Relaxed structures: bilayer TiVS4

The layers stand free in vacuum.

One layer alone (4 S, 1 Ti and 1 V atoms), relaxed in r2SCAN+rVV10:
6
Lattice="3.3224 0 0 0 5.7688 0 0 0 22.68" pbc="T T F"
S 0 1.983 12.813
S 1.661 4.821 12.79
Ti 0 0.026 14.226
V 1.661 2.911 14.226
S 0 3.838 15.638
S 1.661 0.999 15.661
